Relaxed point defects in MgCdTe2 (I-42d)

Each is one defect in a periodic cell, named by the atoms that it adds and removes. Nearby atoms may have rearranged, and its site needn't be the most stable one. Unless it was free, the lattice is the bulk crystal's, which may come from another functional.

One Te vacancy (Cd12Mg12Te23, charge +2), relaxed in r2SCAN+rVV10:
47
Lattice="3.2358 -9.7074 -6.4882 3.2358 9.7074 -6.4882 9.7074 -3.2358 6.4882" pbc="T T T"
Mg 6.465 -3.256 -9.809
Cd 10.081 -0.407 -9.308
Mg 6.099 3.626 -9.347
Te 4.811 -4.792 -8.161
Te 8.015 -1.724 -8.066
Te 4.833 1.593 -8.104
Cd 6.878 -6.077 -6.888
Mg 3.269 -3.171 -6.51
Mg 9.708 -3.26 -6.441
Cd 6.504 0.04 -6.434
Cd 12.914 -0.007 -6.447
Mg 9.701 3.226 -6.443
Cd 6.451 6.407 -6.433
Te 4.812 -1.583 -4.881
Te 11.245 -1.59 -4.864
Te 4.805 4.792 -4.857
Te 8.132 -4.842 -4.78
Te 14.569 -4.834 -4.842
Te 8.157 1.619 -4.841
Mg 9.761 -6.508 -3.263
Cd 12.858 -3.218 -3.264
Mg 3.216 0.02 -3.289
Cd 6.448 -3.143 -3.25
Mg 9.717 0.021 -3.203
Cd 6.516 3.229 -3.237
Te 11.274 -11.306 -1.677
Te 1.687 -1.629 -1.654
Te 8.109 -8.007 -1.6
Te 4.916 -4.862 -1.601
Te 11.313 -4.903 -1.634
Te 8.094 -1.566 -1.619
Te 4.878 1.528 -1.649
Te 11.364 1.596 -1.624
Te 8.088 4.92 -1.615
Mg 12.558 6.077 -0.434
Cd 9.686 -3.255 -0.031
Mg 6.525 0.021 0.005
Mg 12.918 -0.034 -0.003
Cd 9.708 3.23 -0.024
Te 11.391 -8.07 1.546
Te 8.052 -4.851 1.616
Te 11.348 -1.653 1.585
Te 4.894 -1.617 1.563
Te 8.083 1.618 1.609
Cd 9.709 -6.479 3.189
Mg 6.453 -3.248 3.195
Cd 9.734 -0.035 3.174

One Te vacancy (Cd12Mg12Te23, charge +1, atomic moments summing to 0.4 μB), relaxed in r2SCAN+rVV10:
47
Lattice="3.2358 -9.7074 -6.4882 3.2358 9.7074 -6.4882 9.7074 -3.2358 6.4882" pbc="T T T"
Mg 6.448 -3.369 -9.7
Mg 6.125 3.624 -9.356
Cd 10.055 -0.362 -9.317
Te 4.753 -4.888 -8.11
Te 8.008 -1.693 -8.069
Te 4.832 1.597 -8.118
Cd 7.419 -5.528 -7.34
Mg 3.308 -3.201 -6.514
Mg 9.606 -3.362 -6.435
Cd 12.911 -0.052 -6.432
Cd 6.512 0.056 -6.425
Mg 9.689 3.219 -6.448
Cd 6.416 6.416 -6.429
Te 4.824 -1.591 -4.875
Te 11.215 -1.647 -4.895
Te 4.789 4.77 -4.875
Te 14.616 -4.878 -4.803
Te 8.142 1.644 -4.816
Te 8.113 -4.883 -4.651
Cd 12.868 -3.236 -3.291
Mg 3.224 0.019 -3.292
Mg 9.655 6.441 -3.304
Mg 9.793 -6.489 -3.21
Cd 6.485 -3.121 -3.223
Mg 9.719 0.005 -3.234
Cd 6.426 3.187 -3.157
Te 11.245 -11.336 -1.697
Te 1.662 -1.64 -1.678
Te 8.132 -8.012 -1.565
Te 11.355 -4.89 -1.594
Te 4.908 -4.84 -1.581
Te 8.111 -1.532 -1.585
Te 4.784 1.491 -1.59
Te 11.351 1.585 -1.637
Te 8.096 4.899 -1.61
Mg 12.512 6.036 -0.452
Cd 9.695 -3.25 -0.031
Mg 6.48 0.04 -0.013
Mg 12.902 -0.048 -0.016
Cd 9.724 3.236 -0.006
Te 11.389 -8.087 1.541
Te 8.047 -4.853 1.606
Te 4.869 -1.615 1.566
Te 11.334 -1.644 1.599
Te 8.047 1.634 1.592
Cd 9.703 -6.499 3.171
Cd 9.686 -0.011 3.168

One interstitial Te atom (Cd12Mg12Te25, charge -2), loosely relaxed in r2SCAN+rVV10:
49
Lattice="3.2358 -9.7074 -6.4882 3.2358 9.7074 -6.4882 9.7074 -3.2358 6.4882" pbc="T T T"
Mg 6.506 -3.214 -9.757
Mg 6.329 3.151 -9.741
Te 4.897 -4.853 -8.207
Te 8.104 -1.623 -8.118
Te 4.71 1.665 -8.059
Cd 6.453 -6.609 -6.618
Mg 9.701 -3.214 -6.454
Cd 12.911 -0.02 -6.471
Cd 6.471 0.064 -6.476
Mg 9.669 3.266 -6.373
Cd 6.497 6.397 -6.391
Te 4.705 -1.684 -5.109
Te 8.019 -4.902 -5.015
Te 4.773 -8.112 -4.876
Te 14.591 -4.876 -4.902
Te 4.748 4.785 -4.878
Te 11.21 -1.552 -4.793
Te 8.143 1.594 -4.763
Te 11.074 -7.788 -4.468
Cd 6.082 -3.528 -3.542
Cd 6.512 -9.719 -3.299
Cd 12.914 -3.253 -3.293
Cd 6.452 3.263 -3.214
Mg 9.723 6.459 -3.193
Mg 9.418 -6.219 -3.041
Mg 3.731 -0.193 -2.987
Mg 9.645 -0.008 -2.927
Te 7.634 -1.906 -2.026
Te 11.651 1.984 -1.977
Te 11.354 -11.33 -1.64
Te 4.714 -5.064 -1.6
Te 11.21 -4.726 -1.581
Te 8.109 4.892 -1.564
Te 7.977 -8.046 -1.527
Te 1.816 -1.539 -1.534
Te 5.157 1.526 -1.413
Mg 12.875 -6.498 -0.263
Te 9.758 -0.073 -0.08
Cd 9.741 -2.9 0.024
Mg 12.618 0.018 0.017
Cd 9.711 3.039 0.004
Mg 6.904 -0.076 0.102
Te 11.45 -8.082 1.493
Te 8.088 -4.67 1.517
Te 4.988 -1.612 1.613
Te 11.8 -1.87 2.067
Cd 10.013 -6.126 2.98
Cd 9.78 -0.039 3.053
Mg 9.711 -3.267 6.436

One interstitial Te atom (Cd12Mg12Te25, charge -1, atomic moments summing to 0.6 μB), loosely relaxed in r2SCAN+rVV10:
49
Lattice="3.2358 -9.7074 -6.4882 3.2358 9.7074 -6.4882 9.7074 -3.2358 6.4882" pbc="T T T"
Mg 6.501 -3.19 -9.773
Mg 6.359 3.178 -9.677
Te 4.884 -4.796 -8.184
Te 8.082 -1.594 -8.128
Te 4.702 1.709 -8.024
Mg 9.698 -3.157 -6.495
Cd 6.438 0.059 -6.476
Cd 6.387 -6.359 -6.434
Cd 12.922 -0.025 -6.431
Cd 6.45 6.418 -6.385
Te 4.657 -1.738 -5.18
Te 8.178 -4.832 -4.876
Te 14.634 -4.766 -4.879
Te 8.113 1.761 -4.917
Te 4.687 4.789 -4.92
Te 4.795 -8.05 -4.814
Te 11.2 -1.554 -4.8
Cd 6.171 -3.52 -3.515
Cd 6.519 -9.717 -3.294
Cd 12.932 -3.188 -3.251
Mg 9.646 -6.459 -3.215
Mg 9.585 0.092 -3.162
Cd 6.407 3.308 -3.223
Mg 4.002 -0.179 -2.932
Te 6.989 -1.116 -2.472
Te 11.294 -4.895 -1.686
Te 11.415 1.84 -1.738
Te 11.365 -11.338 -1.597
Te 8.092 -8.073 -1.606
Te 4.768 -4.968 -1.599
Te 1.872 -1.478 -1.579
Te 8.088 4.972 -1.615
Te 5.004 1.809 -1.285
Te 9.509 -1.001 -0.542
Mg 12.801 -6.617 -0.205
Mg 6.519 -6.425 -0.03
Mg 12.522 -0.079 0.015
Mg 0.097 0.02 -0.031
Cd 9.725 3.291 0.003
Mg 6.769 0.002 0.092
Cd 10.18 -3.478 0.445
Te 11.362 -8.091 1.632
Te 4.98 -1.608 1.595
Te 8.073 -4.835 1.651
Te 8.153 1.734 1.799
Te 11.838 -1.832 2.11
Cd 9.851 -0.118 3.188
Cd 9.904 -6.273 3.277
Mg 6.511 -3.198 3.274

Te in place of one Mg atom (Cd12Mg11Te25, charge +2), relaxed in r2SCAN+rVV10:
48
Lattice="3.2358 -9.7074 -6.4882 3.2358 9.7074 -6.4882 9.7074 -3.2358 6.4882" pbc="T T T"
Mg 6.552 -3.273 -9.695
Mg 6.379 3.27 -9.69
Cd 9.759 -0.105 -9.65
Te 4.842 -4.785 -8.125
Te 8.065 -1.654 -8.072
Te 4.862 1.643 -8.081
Cd 6.547 -6.394 -6.591
Mg 9.683 -3.255 -6.482
Mg 3.238 3.222 -6.485
Mg 9.691 3.226 -6.492
Cd 6.465 0.003 -6.427
Cd 12.833 0.097 -6.401
Cd 6.577 6.355 -6.399
Te 8.106 -4.85 -4.855
Te 11.247 -1.621 -4.877
Te 8.135 1.629 -4.858
Te 4.812 4.83 -4.863
Te 4.929 -8.005 -4.783
Te 14.465 -4.932 -4.764
Te 4.797 -1.629 -4.848
Mg 9.702 -6.461 -3.272
Mg 3.289 0.076 -3.297
Cd 12.863 3.184 -3.309
Mg 9.671 6.404 -3.296
Cd 6.476 -3.212 -3.237
Cd 12.847 -3.132 -3.155
Mg 9.689 0.004 -3.247
Cd 6.485 3.226 -3.243
Te 11.217 -11.218 -1.704
Te 8.076 -8.022 -1.655
Te 4.868 -4.923 -1.666
Te 1.757 -1.713 -1.704
Te 11.313 -4.916 -1.638
Te 8.093 -1.576 -1.63
Te 4.874 1.572 -1.619
Te 11.338 1.554 -1.625
Te 8.072 4.91 -1.623
Cd 9.64 3.167 -0.102
Mg 12.946 -6.441 -0.009
Cd 9.703 -3.24 -0.041
Mg 6.499 -0.004 -0.021
Te 12.94 6.459 -0.013
Te 11.374 -8.07 1.603
Te 8.053 -4.85 1.591
Te 4.918 -1.603 1.612
Te 11.355 -1.638 1.595
Te 8.04 1.621 1.619
Cd 9.79 0.06 3.156

Te in place of one Mg atom (Cd12Mg11Te25, charge +1, atomic moments summing to 0.6 μB), loosely relaxed in r2SCAN+rVV10:
48
Lattice="3.2358 -9.7074 -6.4882 3.2358 9.7074 -6.4882 9.7074 -3.2358 6.4882" pbc="T T T"
Mg 6.576 -3.259 -9.665
Te 4.888 -4.783 -8.088
Te 8.117 -1.624 -8.084
Te 4.89 1.686 -8.077
Cd 6.477 -6.476 -6.469
Mg 3.25 -3.207 -6.496
Mg 9.708 -3.236 -6.49
Cd 6.486 0.005 -6.453
Mg 3.239 3.24 -6.486
Cd 12.838 0.126 -6.406
Cd 6.588 6.347 -6.397
Te 4.794 -8.116 -4.905
Te 8.13 -4.841 -4.871
Te 4.825 -1.617 -4.859
Te 11.262 -1.6 -4.862
Te 8.144 1.638 -4.855
Te 4.818 4.831 -4.848
Te 14.41 -4.995 -4.652
Cd 6.455 -9.688 -3.256
Mg 3.247 -6.49 -3.261
Mg 9.706 -6.442 -3.255
Mg 3.321 0.09 -3.291
Cd 6.497 -3.22 -3.241
Mg 9.707 0.027 -3.231
Cd 6.501 3.238 -3.221
Cd 12.867 -3.107 -3.128
Te 11.168 -11.123 -1.76
Te 8.063 -8.004 -1.652
Te 4.892 -4.923 -1.658
Te 1.856 -1.746 -1.745
Te 11.312 -4.891 -1.608
Te 8.106 -1.57 -1.623
Te 4.879 1.6 -1.599
Te 11.345 1.594 -1.611
Te 8.108 4.917 -1.611
Te 12.559 6.093 -0.37
Mg 6.48 -6.459 0.014
Cd 9.69 -3.236 0.004
Mg 6.465 -0.032 -0.02
Cd 9.631 3.166 -0.026
Te 11.407 -8.093 1.603
Te 8.064 -4.851 1.645
Te 4.886 -1.601 1.625
Te 11.364 -1.618 1.61
Te 7.998 1.595 1.626
Cd 9.718 -6.516 3.202
Mg 6.443 -3.245 3.207
Cd 9.811 0.108 3.178

Mg in place of one Te atom (Cd12Mg13Te23, charge +2), relaxed in r2SCAN+rVV10:
48
Lattice="3.2358 -9.7074 -6.4882 3.2358 9.7074 -6.4882 9.7074 -3.2358 6.4882" pbc="T T T"
Mg 6.607 0.07 -9.791
Mg 6.5 -3.383 -9.704
Te 4.795 -4.863 -8.108
Te 8.104 -1.683 -8.144
Te 4.911 1.587 -8.122
Cd 6.866 -6.132 -6.806
Mg 3.246 -3.232 -6.46
Mg 3.247 3.284 -6.46
Mg 9.753 -3.237 -6.44
Cd 6.556 -0.096 -6.338
Te 11.292 -1.557 -4.885
Te 8.2 1.63 -4.883
Te 4.883 4.84 -4.886
Te 8.167 -4.807 -4.781
Te 14.626 -4.849 -4.822
Te 4.788 -1.625 -4.829
Cd 6.095 -9.177 -3.682
Mg 3.24 0.047 -3.251
Cd 6.541 3.219 -3.272
Mg 9.711 -6.53 -3.219
Mg 3.288 -6.388 -3.19
Cd 6.46 -3.175 -3.193
Cd 12.777 -3.236 -3.235
Mg 9.716 0.016 -3.215
Te 7.989 -8.106 -1.745
Te 11.409 1.593 -1.655
Te 11.352 -11.349 -1.611
Te 4.901 -4.885 -1.589
Te 11.304 -4.937 -1.594
Te 1.706 -1.6 -1.63
Te 8.102 -1.548 -1.597
Te 4.927 1.548 -1.635
Te 8.098 4.935 -1.631
Mg 12.902 6.34 -0.164
Cd 9.668 -9.665 -0.084
Cd 9.638 3.139 -0.144
Mg 6.566 -6.477 -0.022
Cd 9.678 -3.251 -0.006
Cd 3.341 -3.187 0.06
Mg 6.491 -0.023 0.069
Te 11.398 -8.15 1.595
Te 11.407 -1.639 1.558
Te 8.1 1.629 1.634
Te 8.03 -4.813 1.655
Te 4.763 -1.43 1.717
Cd 9.762 -6.433 3.19
Mg 6.419 -3.135 3.22
Cd 9.735 -0.079 3.171

Mg in place of one Te atom (Cd12Mg13Te23, charge -2), relaxed in r2SCAN+rVV10:
48
Lattice="3.2358 -9.7074 -6.4882 3.2358 9.7074 -6.4882 9.7074 -3.2358 6.4882" pbc="T T T"
Mg 8.845 0.267 -10.12
Mg 6.765 2.511 -9.978
Mg 6.411 -3.27 -9.734
Te 8.072 -1.684 -8.151
Te 4.876 -4.86 -8.094
Te 4.822 1.62 -8.074
Cd 5.405 -7.524 -6.718
Mg 9.769 -3.175 -6.555
Cd 6.412 -0.106 -6.497
Mg 3.281 -3.395 -6.401
Mg 3.418 -9.485 -6.147
Te 14.57 -4.864 -4.906
Te 11.325 -1.604 -4.862
Te 8.124 1.564 -4.93
Te 4.796 4.859 -4.91
Te 4.798 -1.689 -4.786
Te 8.375 -4.642 -4.684
Cd 6.311 -6.631 -4.218
Mg 9.654 -0.057 -3.257
Cd 13.037 3.102 -3.27
Cd 6.432 3.176 -3.305
Cd 12.929 -3.305 -3.203
Mg 3.232 -0.033 -3.165
Mg 9.748 -6.458 -3.109
Cd 6.499 -3.225 -3.103
Te 7.976 -8.167 -1.763
Te 4.758 -5 -1.69
Te 8.065 4.875 -1.694
Te 11.297 -11.478 -1.61
Te 1.493 -1.577 -1.61
Te 11.285 1.53 -1.643
Te 4.814 1.636 -1.614
Te 11.376 -4.942 -1.457
Te 8.062 -1.523 -1.472
Cd 9.731 -9.674 -0.079
Mg 6.486 -6.51 -0.087
Cd 3.24 -3.199 -0.077
Mg 12.903 -0.028 0.016
Cd 9.67 3.227 -0.014
Cd 9.694 -3.255 0.088
Mg 6.314 0.043 0.06
Te 7.993 1.629 1.644
Te 11.523 -8.367 1.709
Te 8.004 -4.917 1.651
Te 11.349 -1.615 1.697
Te 4.604 -1.439 1.705
Mg 6.354 -3.15 3.164
Cd 9.628 0.017 3.323

Mg in place of one Te atom (Cd12Mg13Te23, charge -4), relaxed in r2SCAN+rVV10:
48
Lattice="3.2358 -9.7074 -6.4882 3.2358 9.7074 -6.4882 9.7074 -3.2358 6.4882" pbc="T T T"
Mg 6.45 -3.216 -9.787
Mg 9.328 0.06 -9.802
Te 4.596 -4.626 -8.283
Te 4.904 1.676 -8.156
Te 8.091 -1.799 -8.035
Cd 6.397 -0.081 -6.535
Mg 9.785 -3.275 -6.4
Cd 4.289 -6.517 -6.086
Mg 3.984 -9.416 -5.768
Cd 6.587 -7.701 -5.18
Te 14.664 -4.781 -4.953
Te 8.13 1.569 -4.954
Te 8.115 -4.84 -4.92
Te 4.805 4.855 -4.92
Te 4.731 -1.641 -4.835
Te 11.354 -1.596 -4.832
Mg 4.101 -7.341 -3.376
Mg 9.659 -0.038 -3.253
Cd 6.419 3.134 -3.27
Mg 9.546 -6.498 -3.248
Cd 6.456 -3.343 -3.242
Cd 12.999 -3.296 -3.212
Mg 3.185 0.02 -3.174
Mg 9.763 6.456 -3.162
Te 4.784 -4.996 -1.674
Te 8.113 -8.232 -1.601
Te 11.177 -4.839 -1.632
Te 7.914 -1.489 -1.599
Te 11.288 1.561 -1.639
Te 4.669 1.739 -1.606
Te 8.087 4.833 -1.625
Te 11.479 -11.563 -1.481
Te 1.527 -1.487 -1.521
Mg 6.494 -6.53 -0.125
Cd 3.309 -3.176 -0.063
Cd 9.908 -9.694 0.003
Mg 12.756 -6.434 0.025
Cd 9.569 -3.155 -0.007
Mg 6.119 0.042 0.032
Mg 12.942 -0.034 -0.041
Cd 9.701 3.216 0.09
Te 8.001 -4.9 1.592
Te 11.302 -1.591 1.618
Te 7.889 1.574 1.575
Te 11.494 -8.179 1.78
Te 4.837 -1.673 1.829
Cd 9.8 -6.452 3.239
Cd 9.503 -0.045 3.261

Mg in place of one Te atom (Cd12Mg13Te23, charge +3, atomic moments summing to 0.3 μB), relaxed in r2SCAN+rVV10:
48
Lattice="3.2358 -9.7074 -6.4882 3.2358 9.7074 -6.4882 9.7074 -3.2358 6.4882" pbc="T T T"
Mg 6.477 -3.411 -9.783
Mg 6.691 0.093 -9.796
Cd 9.731 -0.034 -9.646
Mg 6.195 3.655 -9.441
Te 4.804 -4.846 -8.133
Te 8.013 -1.755 -8.055
Te 4.917 1.567 -8.135
Cd 6.88 -6.107 -6.842
Mg 3.282 -3.185 -6.513
Mg 3.23 3.264 -6.455
Mg 9.793 -3.292 -6.391
Cd 6.539 -0.015 -6.267
Te 11.271 -1.544 -4.875
Te 4.892 4.802 -4.891
Te 8.142 -4.811 -4.778
Te 14.642 -4.808 -4.811
Te 4.782 -1.601 -4.839
Te 8.214 1.652 -4.839
Mg 9.735 -6.504 -3.258
Cd 12.752 -3.226 -3.251
Mg 3.236 0.062 -3.259
Cd 6.478 -3.12 -3.22
Mg 9.739 0.039 -3.184
Cd 6.546 3.224 -3.228
Te 11.292 -11.292 -1.699
Te 1.706 -1.626 -1.684
Te 11.447 1.617 -1.653
Te 8.066 -8.024 -1.648
Te 11.302 -4.921 -1.613
Te 4.939 -4.842 -1.596
Te 8.114 -1.528 -1.604
Te 4.918 1.549 -1.639
Te 8.125 4.947 -1.629
Mg 12.621 6.125 -0.475
Cd 9.654 3.137 -0.146
Cd 9.67 -9.698 -0.043
Mg 6.516 -6.454 0.015
Cd 3.279 -3.233 0.027
Cd 9.68 -3.24 -0.033
Mg 6.534 0.034 0.036
Te 11.369 -8.073 1.508
Te 11.398 -1.651 1.548
Te 8.028 -4.795 1.62
Te 4.839 -1.523 1.594
Te 8.119 1.648 1.629
Cd 9.736 -6.418 3.122
Cd 9.767 -0.058 3.144
Mg 6.425 -3.162 3.177

Mg in place of one Te atom (Cd12Mg13Te23, charge +1, atomic moments summing to 0.3 μB), relaxed in r2SCAN+rVV10:
48
Lattice="3.2358 -9.7074 -6.4882 3.2358 9.7074 -6.4882 9.7074 -3.2358 6.4882" pbc="T T T"
Mg 6.64 0.042 -10.023
Mg 6.456 -3.409 -9.708
Te 8.08 -1.626 -8.254
Te 4.998 1.606 -8.24
Te 4.8 -4.916 -8.068
Cd 6.846 -6.215 -6.723
Mg 3.293 3.234 -6.554
Mg 9.73 -3.195 -6.535
Mg 3.243 -3.271 -6.422
Cd 6.509 -0.094 -6.432
Te 14.513 -5.013 -4.871
Te 11.302 -1.595 -4.905
Te 8.175 1.6 -4.915
Te 4.847 4.821 -4.911
Te 8.2 -4.78 -4.792
Te 4.807 -1.632 -4.826
Cd 6.089 -8.59 -3.583
Mg 3.686 -6.571 -3.323
Cd 12.847 -3.267 -3.267
Mg 9.701 -0.022 -3.256
Cd 6.506 3.193 -3.302
Mg 9.759 -6.491 -3.193
Cd 6.458 -3.203 -3.162
Mg 3.204 0.005 -3.249
Te 11.286 -11.378 -1.664
Te 11.374 1.552 -1.683
Te 8.071 4.901 -1.664
Te 8.143 -8.031 -1.585
Te 11.355 -4.913 -1.564
Te 1.618 -1.558 -1.6
Te 8.098 -1.555 -1.577
Te 4.909 1.515 -1.641
Te 4.882 -4.843 -1.512
Cd 9.582 3.074 -0.135
Mg 12.823 6.415 -0.065
Cd 9.802 -9.664 0.021
Mg 6.58 -6.431 0.029
Cd 9.686 -3.259 0.017
Cd 3.289 -3.106 0.095
Mg 6.411 -0.098 0.097
Te 11.429 -1.623 1.547
Te 8.03 1.567 1.637
Te 11.531 -8.212 1.728
Te 8.045 -4.789 1.717
Te 4.61 -1.311 1.8
Cd 9.785 -6.475 3.219
Mg 6.312 -3.09 3.166
Cd 9.717 -0.097 3.178

Mg in place of one Te atom (Cd12Mg13Te23, charge -3, atomic moments summing to 0.3 μB), relaxed in r2SCAN+rVV10:
48
Lattice="3.2358 -9.7074 -6.4882 3.2358 9.7074 -6.4882 9.7074 -3.2358 6.4882" pbc="T T T"
Mg 7.085 2.357 -9.974
Mg 9.33 0.132 -9.887
Mg 6.495 -3.184 -9.784
Te 4.64 -4.592 -8.291
Te 8.124 -1.718 -8.067
Te 4.878 1.652 -8.107
Cd 6.418 -0.082 -6.494
Mg 3.23 3.193 -6.474
Mg 9.772 -3.244 -6.433
Cd 4.214 -6.634 -6.274
Mg 3.765 -9.437 -5.79
Cd 6.602 -7.524 -5.212
Te 8.129 -4.825 -4.921
Te 14.623 -4.808 -4.93
Te 8.142 1.569 -4.904
Te 4.825 4.837 -4.888
Te 4.746 -1.642 -4.801
Te 11.354 -1.609 -4.827
Mg 9.566 -6.479 -3.24
Cd 6.452 -3.356 -3.233
Cd 12.978 -3.302 -3.187
Mg 9.688 -0.045 -3.237
Cd 6.443 3.14 -3.233
Mg 3.202 0.012 -3.138
Te 4.812 -5.101 -1.723
Te 8.093 -8.214 -1.62
Te 11.198 -4.868 -1.6
Te 7.969 -1.545 -1.605
Te 11.312 1.553 -1.612
Te 4.71 1.711 -1.573
Te 8.091 4.864 -1.634
Te 11.411 -11.5 -1.511
Te 1.57 -1.502 -1.456
Mg 6.525 -6.53 -0.064
Cd 3.325 -3.297 -0.095
Cd 9.857 -9.663 0.041
Mg 12.803 -6.441 0.041
Cd 9.612 -3.18 0.028
Mg 6.23 0.004 -0.019
Cd 9.689 3.215 0.052
Te 8.033 -4.9 1.647
Te 7.899 1.595 1.571
Te 4.797 -1.652 1.72
Te 11.309 -1.602 1.669
Te 11.519 -8.195 1.8
Cd 9.817 -6.46 3.297
Mg 6.482 -3.21 3.273
Cd 9.527 0.003 3.254

Cd in place of one Te atom (Cd13Mg12Te23, charge +4), relaxed in r2SCAN+rVV10:
48
Lattice="3.2358 -9.7074 -6.4882 3.2358 9.7074 -6.4882 9.7074 -3.2358 6.4882" pbc="T T T"
Mg 6.504 -3.436 -9.87
Cd 6.235 -0.226 -9.471
Mg 6.097 3.795 -9.352
Cd 10.159 -0.383 -9.313
Te 4.829 -4.815 -8.188
Te 4.856 1.687 -8.063
Te 8.057 -1.742 -8.041
Cd 6.877 -6.083 -6.878
Mg 3.317 -3.152 -6.575
Mg 9.864 -3.379 -6.292
Cd 6.56 0.074 -6.175
Te 14.536 -4.877 -4.897
Te 4.787 -1.574 -4.879
Te 11.28 -1.479 -4.933
Te 4.927 4.769 -4.915
Te 8.1 -4.814 -4.78
Te 8.257 1.703 -4.8
Mg 9.751 -6.484 -3.309
Cd 12.681 -3.143 -3.256
Mg 3.252 0.069 -3.265
Cd 6.477 -3.066 -3.244
Mg 9.76 0.041 -3.186
Cd 6.535 3.216 -3.193
Te 11.278 -11.276 -1.711
Te 11.308 -4.904 -1.652
Te 1.718 -1.596 -1.669
Te 11.483 1.641 -1.707
Te 8.125 4.988 -1.664
Te 8.115 -7.965 -1.63
Te 4.966 -4.818 -1.632
Te 8.121 -1.506 -1.625
Te 4.912 1.548 -1.624
Mg 12.539 6.072 -0.547
Cd 9.538 3.022 -0.295
Cd 9.663 -3.247 -0.079
Cd 9.74 -9.629 -0.038
Mg 6.497 -6.429 0.002
Cd 3.267 -3.257 -0.011
Mg 6.553 0.047 0.026
Mg 12.796 0.099 0.138
Te 11.431 -8.02 1.483
Te 4.883 -1.579 1.534
Te 8.059 -4.816 1.587
Te 11.358 -1.697 1.555
Te 8.129 1.632 1.627
Cd 9.798 -6.375 3.088
Mg 6.483 -3.179 3.124
Cd 9.779 -0.072 3.151

Cd in place of one Te atom (Cd13Mg12Te23, charge -4), relaxed in r2SCAN+rVV10:
48
Lattice="3.2358 -9.7074 -6.4882 3.2358 9.7074 -6.4882 9.7074 -3.2358 6.4882" pbc="T T T"
Cd 7.916 0.4 -10.416
Mg 6.48 -3.181 -9.734
Te 4.886 -4.767 -8.129
Te 8.165 -1.687 -8.115
Te 4.895 1.714 -8.083
Cd 6.477 -0.101 -6.551
Mg 9.724 -3.251 -6.466
Mg 3.286 -3.308 -6.437
Cd 4.591 -7.091 -6.061
Te 14.569 -4.89 -4.969
Te 11.356 -1.62 -4.862
Te 8.164 1.581 -4.935
Te 4.809 4.846 -4.883
Te 8.218 -4.834 -4.821
Te 4.83 -1.631 -4.798
Cd 6.902 -7.739 -4.629
Mg 3.665 -6.7 -3.38
Mg 9.698 -0.045 -3.273
Cd 6.388 3.074 -3.251
Cd 12.922 3.159 -3.307
Mg 9.616 6.454 -3.314
Cd 6.562 -3.281 -3.207
Cd 13.056 -3.232 -3.231
Mg 9.734 -6.415 -3.127
Mg 3.279 0.014 -3.129
Te 1.599 -1.684 -1.687
Te 8.039 4.83 -1.665
Te 11.285 -11.511 -1.639
Te 8.176 -8.138 -1.637
Te 4.881 -4.876 -1.571
Te 11.27 1.543 -1.609
Te 11.411 -4.846 -1.533
Te 8.072 -1.516 -1.545
Te 4.731 1.686 -1.505
Mg 6.558 -6.547 -0.115
Cd 9.842 -9.666 0.001
Cd 9.713 -3.211 0.048
Mg 0.225 0.047 0.048
Mg 6.261 -0.028 0.048
Mg 12.92 -0.029 0.024
Cd 9.587 3.182 0.049
Cd 3.317 -3.162 0.063
Te 8.014 -4.882 1.588
Te 11.468 -8.16 1.75
Te 11.357 -1.609 1.712
Te 7.947 1.553 1.668
Te 4.779 -1.561 1.793
Cd 9.654 0.027 3.378

Cd in place of one Te atom (Cd13Mg12Te23, charge -3, atomic moments summing to 0.3 μB), relaxed in r2SCAN+rVV10:
48
Lattice="3.2358 -9.7074 -6.4882 3.2358 9.7074 -6.4882 9.7074 -3.2358 6.4882" pbc="T T T"
Cd 8.256 0.051 -10.537
Mg 6.483 -3.21 -9.725
Te 4.841 -4.747 -8.124
Te 8.137 -1.724 -8.056
Te 4.976 1.688 -8.148
Cd 5.031 -7.291 -6.467
Mg 9.752 -3.27 -6.454
Cd 6.473 -0.095 -6.501
Mg 3.287 3.19 -6.503
Mg 3.383 -9.592 -6.374
Mg 3.277 -3.258 -6.421
Te 14.573 -4.887 -4.941
Te 8.134 1.596 -4.884
Te 4.824 4.846 -4.882
Te 8.234 -4.823 -4.759
Te 4.818 -1.614 -4.757
Te 11.343 -1.617 -4.849
Cd 6.516 -7.232 -4.067
Mg 3.607 -6.941 -3.672
Mg 9.68 -0.045 -3.252
Cd 12.965 3.148 -3.299
Mg 9.575 6.492 -3.334
Cd 6.518 -3.283 -3.152
Cd 13.044 -3.232 -3.222
Cd 6.365 3.105 -3.199
Mg 9.793 -6.393 -3.091
Mg 3.238 0.023 -3.111
Te 11.278 -11.489 -1.669
Te 4.798 -5.003 -1.689
Te 8.061 4.835 -1.657
Te 8.164 -8.088 -1.623
Te 1.552 -1.649 -1.644
Te 11.312 1.52 -1.622
Te 11.407 -4.8 -1.495
Te 8.036 -1.504 -1.524
Te 4.671 1.711 -1.463
Mg 6.507 -6.512 -0.077
Cd 9.818 -9.707 -0.018
Cd 3.323 -3.224 -0.026
Cd 9.646 3.177 0.017
Cd 9.683 -3.18 0.078
Mg 6.256 0.02 0.057
Te 8.009 -4.881 1.62
Te 11.486 -8.2 1.69
Te 11.382 -1.582 1.69
Te 4.701 -1.527 1.733
Te 7.958 1.599 1.653
Cd 9.651 0.039 3.329
